Relaxed structures from a DFT study of interstitial C at the intrinsic stacking fault on (111) in Ag (Fm-3m)

They can include metastable forms, forms that only their symmetry keeps from distorting, and reference structures, such as a clean host or a free molecule. Many lattices were held, and may come from another functional. Learned potentials proposed many of the starting structures, and made any amorphous part.

A periodic cell with the fault and a point defect at one site (132 Ag and 1 C atoms), relaxed in r2SCAN:
133
Lattice="8.7106 -5.0291 0 0 10.0582 0 0 0 26.1051" pbc="T T T"
Ag 0 1.676 2.349
Ag 2.904 1.676 2.349
Ag 1.452 4.191 2.349
Ag 5.807 -3.352 2.355
Ag 1.452 -0.838 2.354
Ag 4.355 -0.838 2.355
Ag 7.258 -0.838 2.354
Ag 5.807 1.677 2.355
Ag 4.355 4.191 2.354
Ag 7.259 4.191 2.355
Ag 0 6.706 2.355
Ag 2.903 6.706 2.355
Ag 7.259 -4.19 4.719
Ag 5.805 -1.676 4.723
Ag 1.452 0.838 4.713
Ag 4.355 0.839 4.719
Ag 7.257 0.84 4.723
Ag -0.001 3.353 4.713
Ag 2.904 3.353 4.713
Ag 5.809 3.353 4.723
Ag 1.452 5.867 4.719
Ag 4.357 5.869 4.723
Ag -0.001 8.38 4.723
Ag 2.904 8.38 4.723
Ag 4.355 -2.514 7.096
Ag 7.257 -2.511 7.081
Ag 2.901 -0.003 7.081
Ag 5.802 0.003 7.091
Ag 8.707 0 7.081
Ag 1.452 2.515 7.077
Ag 4.357 2.518 7.081
Ag 7.259 2.515 7.096
Ag 2.907 5.029 7.081
Ag 5.812 5.032 7.091
Ag 1.452 7.539 7.091
Ag 0.002 10.055 7.081
Ag 8.705 -3.355 9.437
Ag 7.242 -0.828 9.45
Ag 2.908 1.674 9.437
Ag 1.452 4.197 9.437
Ag 4.372 4.201 9.45
Ag 1.452 9.201 9.45
Ag 5.814 -3.343 9.459
Ag 4.344 -0.837 9.459
Ag 5.8 1.686 9.459
Ag 8.706 1.666 9.459
Ag 7.27 4.193 9.459
Ag 2.908 6.695 9.459
Ag 5.787 -1.67 11.841
Ag 8.63 -1.63 11.771
Ag 1.452 0.746 11.771
Ag 4.364 0.833 11.837
Ag 7.243 0.853 11.841
Ag 8.706 3.333 11.841
Ag 2.984 3.399 11.771
Ag 5.827 3.359 11.841
Ag 1.452 5.878 11.837
Ag 4.371 5.882 11.841
Ag 7.25 5.862 11.837
Ag 2.908 8.362 11.841
C 1.452 2.515 13.04
Ag 4.371 -0.852 14.24
Ag 7.25 -0.833 14.243
Ag 5.827 1.67 14.24
Ag 8.706 1.697 14.24
Ag 4.364 4.196 14.243
Ag 7.243 4.177 14.24
Ag 2.908 6.726 14.24
Ag 5.787 6.7 14.24
Ag 1.452 9.21 14.243
Ag 8.63 -3.399 14.309
Ag 2.984 1.63 14.309
Ag 1.452 4.284 14.309
Ag 2.908 -1.666 16.622
Ag 5.814 -1.685 16.622
Ag 8.705 -1.673 16.644
Ag 1.452 0.833 16.644
Ag 4.372 0.829 16.631
Ag 7.27 0.837 16.622
Ag 5.8 3.344 16.622
Ag 2.908 3.356 16.644
Ag 8.706 3.363 16.622
Ag 1.452 5.887 16.631
Ag 4.344 5.866 16.622
Ag 7.242 5.858 16.631
Ag 4.355 -2.514 18.984
Ag 7.257 -2.518 19
Ag 2.907 0.001 19
Ag 5.812 -0.002 18.989
Ag 1.452 2.515 19.004
Ag 4.357 2.511 19
Ag 7.259 2.515 18.984
Ag 0.002 5.033 19
Ag 2.901 5.033 19
Ag 5.802 5.027 18.989
Ag 8.707 5.03 19
Ag 1.452 7.549 18.989
Ag 1.452 -0.837 21.361
Ag 4.357 -0.839 21.358
Ag 7.259 -0.838 21.361
Ag -0.001 1.676 21.367
Ag 2.904 1.676 21.367
Ag 5.809 1.676 21.358
Ag 1.452 4.192 21.367
Ag 4.355 4.191 21.361
Ag 7.257 4.19 21.358
Ag -0.001 6.708 21.358
Ag 2.904 6.708 21.358
Ag 5.805 6.705 21.358
Ag 7.258 -4.191 23.726
Ag 2.903 -1.676 23.725
Ag 5.807 -1.676 23.725
Ag 1.452 0.838 23.731
Ag 4.355 0.838 23.726
Ag 7.259 0.838 23.725
Ag 0 3.353 23.731
Ag 2.904 3.353 23.731
Ag 5.807 3.353 23.725
Ag 1.452 5.868 23.726
Ag 4.355 5.868 23.725
Ag 0 8.382 23.725
Ag 4.355 -2.514 26.093
Ag 7.258 -2.514 26.093
Ag 0 0 26.093
Ag 2.904 0 26.093
Ag 5.807 0 26.093
Ag 1.452 2.515 26.093
Ag 4.356 2.515 26.093
Ag 7.259 2.515 26.093
Ag 0 5.03 26.093
Ag 2.904 5.03 26.093
Ag 5.807 5.029 26.093
Ag 1.452 7.544 26.093

A periodic cell with the fault and a point defect at one site (132 Ag and 1 C atoms), relaxed in r2SCAN:
133
Lattice="8.7106 -5.0291 0 0 10.0582 0 0 0 26.1051" pbc="T T T"
Ag 5.805 -3.352 2.358
Ag 1.45 -0.837 2.36
Ag 4.354 -0.84 2.358
Ag 7.26 -0.837 2.358
Ag -0.001 1.675 2.36
Ag 2.904 1.678 2.358
Ag 5.805 1.678 2.358
Ag 1.449 4.192 2.358
Ag 4.355 4.189 2.358
Ag 7.26 4.192 2.36
Ag -0.001 6.704 2.358
Ag 2.905 6.707 2.358
Ag 7.259 -4.191 4.723
Ag 2.902 -1.675 4.723
Ag 5.807 -1.677 4.723
Ag 1.451 0.838 4.723
Ag 4.354 0.839 4.723
Ag 7.259 0.839 4.723
Ag -0.001 3.352 4.723
Ag 2.903 3.352 4.723
Ag 5.808 3.354 4.723
Ag 1.45 5.868 4.723
Ag 4.356 5.868 4.723
Ag -0.001 8.383 4.723
Ag 4.354 -2.514 7.086
Ag 7.257 -2.513 7.091
Ag -0.001 0 7.089
Ag 2.905 0.001 7.091
Ag 5.807 0 7.086
Ag 1.452 2.516 7.091
Ag 4.355 2.515 7.086
Ag 7.258 2.513 7.091
Ag -0.001 5.029 7.086
Ag 2.903 5.029 7.086
Ag 5.805 5.03 7.091
Ag 1.452 7.542 7.091
Ag 5.802 -3.35 9.452
Ag 1.454 -0.839 9.455
Ag 4.36 -0.842 9.455
Ag 7.259 -0.831 9.455
Ag -0.001 1.68 9.455
Ag 2.907 1.679 9.452
Ag 5.801 1.675 9.455
Ag 1.45 4.198 9.455
Ag 4.35 4.187 9.455
Ag 7.256 4.19 9.455
Ag -0.001 6.701 9.452
Ag 2.909 6.704 9.455
Ag 7.254 -4.188 11.809
Ag 2.924 -1.688 11.824
Ag 5.819 -1.678 11.831
Ag 1.456 0.841 11.809
Ag 4.347 0.829 11.831
Ag 7.254 0.85 11.831
Ag 5.785 3.341 11.824
Ag -0.001 3.378 11.824
Ag 2.89 3.351 11.831
Ag 1.456 5.879 11.831
Ag 4.363 5.858 11.831
Ag -0.001 8.377 11.809
Ag 1.535 -0.886 14.142
Ag -0.001 1.773 14.142
Ag 7.175 4.143 14.142
Ag 5.799 -3.348 14.216
Ag 4.377 -0.846 14.221
Ag 7.254 -0.814 14.221
Ag 2.911 1.681 14.216
Ag 5.788 1.661 14.221
Ag 1.455 4.215 14.221
Ag 4.332 4.183 14.221
Ag -0.001 6.697 14.216
Ag 2.922 6.691 14.221
C -0.001 0 15.397
Ag 2.914 -1.682 16.619
Ag 5.794 -1.663 16.619
Ag 4.372 0.843 16.619
Ag 7.254 0.821 16.619
Ag 5.796 3.347 16.619
Ag -0.001 3.365 16.619
Ag 2.916 3.366 16.619
Ag 1.456 5.85 16.619
Ag 4.337 5.872 16.619
Ag 7.183 -4.147 16.679
Ag 1.527 0.882 16.679
Ag -0.001 8.295 16.679
Ag 4.356 -2.515 18.995
Ag 7.253 -2.501 19.01
Ag -0.001 0 19.018
Ag 2.917 -0.002 19.01
Ag 5.807 0 19.003
Ag 1.456 2.528 19.01
Ag 4.354 2.514 18.995
Ag 7.25 2.504 19.01
Ag -0.001 5.031 18.995
Ag 2.903 5.029 19.003
Ag 5.793 5.027 19.01
Ag 1.46 7.533 19.01
Ag 5.807 -3.353 21.372
Ag 1.454 -0.839 21.371
Ag 4.36 -0.843 21.368
Ag 7.26 -0.831 21.368
Ag -0.001 1.68 21.371
Ag 2.902 1.676 21.372
Ag 5.8 1.675 21.368
Ag 1.449 4.198 21.368
Ag 4.35 4.186 21.368
Ag 7.256 4.19 21.371
Ag -0.001 6.707 21.372
Ag 2.91 6.704 21.368
Ag 7.259 -4.191 23.738
Ag 2.904 -1.677 23.732
Ag 5.81 -1.676 23.734
Ag 1.45 0.838 23.738
Ag 4.353 0.836 23.734
Ag 7.257 0.841 23.734
Ag -0.001 3.354 23.732
Ag 2.9 3.353 23.734
Ag 5.806 3.353 23.732
Ag 1.453 5.87 23.734
Ag 4.356 5.865 23.734
Ag -0.001 8.383 23.738
Ag 4.357 -2.515 26.094
Ag 7.26 -2.514 26.101
Ag -0.001 0 26.102
Ag 2.902 -0.001 26.101
Ag 5.807 0 26.1
Ag 1.45 2.515 26.101
Ag 4.353 2.514 26.094
Ag 7.258 2.516 26.101
Ag -0.001 5.032 26.094
Ag 2.903 5.029 26.1
Ag 5.808 5.028 26.101
Ag 1.452 7.545 26.101

A periodic cell with the fault and a point defect at one site (132 Ag and 1 C atoms), relaxed in r2SCAN:
133
Lattice="8.7106 -5.0291 0 0 10.0582 0 0 0 26.1051" pbc="T T T"
Ag 4.357 -2.511 0
Ag 7.26 -2.518 0
Ag 2.903 0.001 0.004
Ag 5.808 0 -0.002
Ag 1.452 2.515 0.004
Ag 4.354 2.515 0.004
Ag 7.257 2.512 0
Ag 0.003 5.03 0
Ag 2.903 5.031 -0.002
Ag 5.803 5.03 0
Ag 8.709 5.029 -0.002
Ag 1.449 7.547 0
Ag 5.806 -3.352 2.365
Ag 1.451 -0.836 2.366
Ag 4.355 -0.836 2.366
Ag 7.26 -0.839 2.36
Ag 0 1.676 2.366
Ag 2.903 1.677 2.367
Ag 5.806 1.676 2.366
Ag 1.453 4.191 2.366
Ag 4.353 4.191 2.366
Ag 7.257 4.19 2.36
Ag -0.001 6.706 2.365
Ag 2.903 6.708 2.36
Ag 2.903 -1.677 4.728
Ag 5.808 -1.675 4.728
Ag 8.709 -1.676 4.728
Ag 1.452 0.839 4.731
Ag 4.354 0.839 4.731
Ag 7.258 0.837 4.728
Ag 2.903 3.352 4.731
Ag 5.807 3.354 4.728
Ag 8.709 3.354 4.728
Ag 1.453 5.868 4.728
Ag 4.353 5.868 4.728
Ag 7.259 5.866 4.728
Ag 4.354 -2.513 7.092
Ag 7.26 -2.515 7.092
Ag 0 0.001 7.094
Ag 2.903 0 7.095
Ag 5.806 0.001 7.094
Ag 1.451 2.515 7.095
Ag 4.355 2.515 7.095
Ag 7.257 2.514 7.092
Ag 0.001 5.029 7.092
Ag 2.903 5.029 7.094
Ag 5.805 5.029 7.092
Ag 1.451 7.546 7.092
Ag 5.806 -3.352 9.453
Ag 8.709 -3.352 9.463
Ag 1.451 -0.838 9.463
Ag 4.355 -0.838 9.463
Ag 7.26 -0.839 9.454
Ag 2.903 1.677 9.46
Ag 5.807 1.677 9.463
Ag 1.451 4.192 9.463
Ag 4.355 4.192 9.463
Ag 7.257 4.19 9.454
Ag -0.001 6.706 9.453
Ag 2.903 6.708 9.454
Ag 2.903 -1.677 11.831
Ag 5.813 -1.678 11.825
Ag 8.709 -1.675 11.831
Ag 1.449 0.837 11.831
Ag 4.357 0.837 11.831
Ag 7.263 0.834 11.825
Ag 2.903 3.356 11.831
Ag 5.807 3.354 11.831
Ag 8.703 3.351 11.825
Ag 1.453 5.875 11.825
Ag 4.353 5.875 11.825
Ag 7.253 5.863 11.825
Ag 5.806 -3.352 14.201
Ag 8.694 -3.349 14.196
Ag 4.36 -0.853 14.196
Ag 7.258 -0.837 14.214
Ag 2.903 1.677 14.188
Ag 5.822 1.68 14.196
Ag 1.441 4.204 14.196
Ag 4.365 4.204 14.196
Ag 7.259 4.192 14.214
Ag -0.001 6.706 14.201
Ag 2.903 6.705 14.214
Ag 1.446 9.205 14.196
Ag 1.371 0.792 16.525
Ag 4.435 0.792 16.525
Ag 2.903 3.446 16.525
Ag 5.821 -1.69 16.593
Ag 8.701 -1.671 16.593
Ag 7.278 0.833 16.593
Ag 8.695 3.339 16.593
Ag 5.815 3.358 16.593
Ag 1.446 5.887 16.593
Ag 4.359 5.887 16.593
Ag 7.239 5.862 16.593
Ag 2.903 8.372 16.593
C 2.903 1.677 17.789
Ag 7.24 -2.509 18.989
Ag 5.817 -0.005 18.989
Ag 8.697 0.014 18.989
Ag 7.276 2.52 18.989
Ag 2.903 5.041 18.989
Ag 5.82 5.043 18.989
Ag 8.7 5.024 18.989
Ag 1.446 7.526 18.989
Ag 4.36 7.526 18.989
Ag 2.903 -0.09 19.058
Ag 1.373 2.56 19.058
Ag 4.433 2.56 19.058
Ag 5.806 -3.352 21.373
Ag 8.695 -3.355 21.383
Ag 4.365 -0.849 21.383
Ag 7.26 -0.839 21.364
Ag 2.903 1.677 21.393
Ag 5.822 1.674 21.383
Ag 1.446 4.206 21.383
Ag 4.36 4.206 21.383
Ag 7.256 4.19 21.364
Ag -0.001 6.706 21.373
Ag 2.903 6.708 21.364
Ag 1.441 9.209 21.383
Ag 2.903 -1.675 23.743
Ag 5.814 -1.678 23.739
Ag 1.448 0.837 23.743
Ag 4.358 0.837 23.743
Ag 7.264 0.833 23.739
Ag 0 3.353 23.743
Ag 2.903 3.357 23.743
Ag 5.806 3.353 23.743
Ag 8.703 3.351 23.739
Ag 1.453 5.875 23.739
Ag 4.353 5.875 23.739
Ag 7.253 5.863 23.739

A periodic cell with the fault and a point defect at one site (132 Ag and 1 C atoms), relaxed in r2SCAN:
133
Lattice="8.7106 -5.0291 0 0 10.0582 0 0 0 26.1051" pbc="T T T"
C 1.452 0.838 1.177
Ag 8.632 -3.307 2.444
Ag 4.365 -0.843 2.374
Ag 7.245 -0.825 2.374
Ag 2.983 1.722 2.444
Ag 5.826 1.682 2.374
Ag 8.706 1.658 2.374
Ag 1.452 4.201 2.374
Ag 4.37 4.205 2.374
Ag 7.25 4.186 2.374
Ag 2.909 6.687 2.374
Ag 5.789 6.711 2.374
Ag 1.452 9.129 2.444
Ag 5.809 -1.677 4.748
Ag 5.805 3.352 4.748
Ag 1.452 5.87 4.748
Ag 8.706 -1.661 4.768
Ag 1.452 0.838 4.779
Ag 4.371 0.835 4.768
Ag 7.259 0.838 4.758
Ag 8.7 3.341 4.768
Ag 2.909 3.368 4.768
Ag 4.356 5.867 4.758
Ag 7.244 5.864 4.768
Ag 2.914 8.37 4.768
Ag 4.363 -2.517 7.123
Ag 7.26 -2.515 7.128
Ag 2.907 -0.002 7.129
Ag 5.813 -0.005 7.123
Ag 1.452 2.518 7.129
Ag 4.355 2.514 7.128
Ag 7.251 2.512 7.123
Ag 0.002 5.037 7.123
Ag 2.902 5.037 7.123
Ag 5.802 5.024 7.123
Ag 8.708 5.027 7.129
Ag 1.452 7.545 7.128
Ag 1.452 -0.837 9.494
Ag 4.357 -0.839 9.489
Ag 7.263 -0.838 9.49
Ag 0.001 1.676 9.494
Ag 2.903 1.676 9.494
Ag 5.806 1.673 9.49
Ag 8.709 1.68 9.49
Ag 1.452 4.193 9.489
Ag 4.352 4.191 9.49
Ag 7.258 4.19 9.489
Ag 2.906 6.709 9.49
Ag 5.809 6.702 9.49
Ag 7.259 -4.192 11.861
Ag 2.904 -1.676 11.861
Ag 5.809 -1.677 11.855
Ag 1.452 0.838 11.862
Ag 4.355 0.837 11.861
Ag 7.259 0.838 11.86
Ag 0.001 3.353 11.861
Ag 2.903 3.353 11.861
Ag 5.806 3.352 11.855
Ag 1.452 5.869 11.855
Ag 4.356 5.867 11.86
Ag 0 8.383 11.861
Ag 5.808 -3.351 14.233
Ag 1.452 -0.837 14.233
Ag 4.357 -0.839 14.233
Ag 7.258 -0.839 14.233
Ag 0.001 1.676 14.233
Ag 2.903 1.676 14.233
Ag 5.807 1.679 14.233
Ag 1.452 4.193 14.233
Ag 4.357 4.19 14.233
Ag 7.258 4.19 14.233
Ag 0.002 6.705 14.233
Ag 2.902 6.705 14.233
Ag 7.26 -4.19 16.601
Ag 2.903 -1.676 16.601
Ag 5.806 -1.675 16.607
Ag 1.452 0.838 16.601
Ag 4.355 0.839 16.601
Ag 7.259 0.838 16.602
Ag 0 3.352 16.601
Ag 2.904 3.352 16.601
Ag 5.809 3.354 16.607
Ag 1.452 5.866 16.607
Ag 4.356 5.867 16.602
Ag 0.001 8.382 16.601
Ag 7.258 -2.514 18.97
Ag 0.001 0 18.965
Ag 2.903 0 18.965
Ag 5.806 0.004 18.968
Ag 8.709 -0.003 18.968
Ag 1.452 2.514 18.965
Ag 4.357 2.515 18.97
Ag 7.263 2.514 18.968
Ag 2.906 5.026 18.968
Ag 5.809 5.033 18.968
Ag 1.452 7.542 18.97
Ag 4.352 7.543 18.968
Ag 8.708 -3.351 21.329
Ag 5.801 -3.347 21.335
Ag 4.354 -0.837 21.33
Ag 7.251 -0.836 21.335
Ag 2.907 1.678 21.329
Ag 5.814 1.682 21.335
Ag 1.452 4.19 21.33
Ag 4.364 4.193 21.335
Ag 7.26 4.192 21.33
Ag 0.002 6.697 21.335
Ag 2.902 6.697 21.335
Ag 1.452 9.216 21.329
Ag 5.805 -1.675 23.71
Ag 8.701 -1.665 23.69
Ag 1.452 0.838 23.678
Ag 4.371 0.841 23.69
Ag 7.259 0.838 23.7
Ag 8.706 3.338 23.69
Ag 2.914 3.365 23.69
Ag 5.809 3.354 23.71
Ag 1.452 5.865 23.71
Ag 4.356 5.867 23.7
Ag 7.244 5.87 23.69
Ag 2.909 8.367 23.69
Ag 2.982 -0.045 26.014
Ag 1.452 2.605 26.014
Ag 8.633 4.984 26.014
Ag 7.25 -2.509 26.084
Ag 5.825 -0.005 26.084
Ag 8.706 0.018 26.084
Ag 4.365 2.52 26.084
Ag 7.246 2.502 26.084
Ag 2.909 5.047 26.084
Ag 5.789 5.024 26.084
Ag 1.452 7.533 26.084
Ag 4.369 7.531 26.084
